Relaxed structures: P-6m2 WC(10-10) on Fd-3m C(100)

4 cells of WC(10-10) on 5 of C(100), with [0001] along [01-3]; the film is strained by −0.7% and −3.1% in the plane and +1.1% along its normal. The learned potential PET-MAD placed the film on the substrate, for up to three pairs of terminations. DFT then relaxed up to 6 Å on each side of the interface, with the rest of the substrate held and the rest of the film rigid, and the same atoms of each slab alone.

The strained slab of P-6m2 WC(10-10) alone (20 C and 20 W atoms), relaxed in r2SCAN+rVV10:
40
Lattice="2.5165 5.0329 0 -5.0329 2.5165 0 0 0 24" pbc="T T F"
C -0.661 1.809 6.614
C -3.178 3.067 6.614
C 0.597 4.325 6.614
C -1.92 5.583 6.614
W -1.29 3.697 7.249
W -3.807 4.955 7.249
W -0.032 6.213 7.249
W -2.549 7.471 7.249
C -1.92 2.438 8.967
C -4.436 3.696 8.967
C -0.662 4.954 8.967
C -3.178 6.213 8.967
W -0.032 3.067 9.815
W -2.549 4.325 9.815
W 1.226 5.584 9.815
W -1.29 6.842 9.815
C -0.662 1.808 11.502
C -3.178 3.067 11.502
C 0.596 4.325 11.502
C -1.92 5.583 11.502
W -1.29 3.697 12.362
W -3.806 4.955 12.362
W -0.031 6.213 12.362
W -2.548 7.471 12.362
C -1.917 2.439 14.048
C -4.434 3.698 14.048
C -0.659 4.956 14.048
C -3.175 6.214 14.048
W -0.031 3.068 14.917
W -2.547 4.326 14.917
W 1.227 5.585 14.917
W -1.289 6.843 14.917
C -0.659 1.809 16.619
C -3.175 3.067 16.619
C 0.6 4.326 16.619
C -1.917 5.584 16.619
W -1.289 3.696 17.388
W -3.805 4.954 17.388
W -0.031 6.212 17.388
W -2.547 7.471 17.388
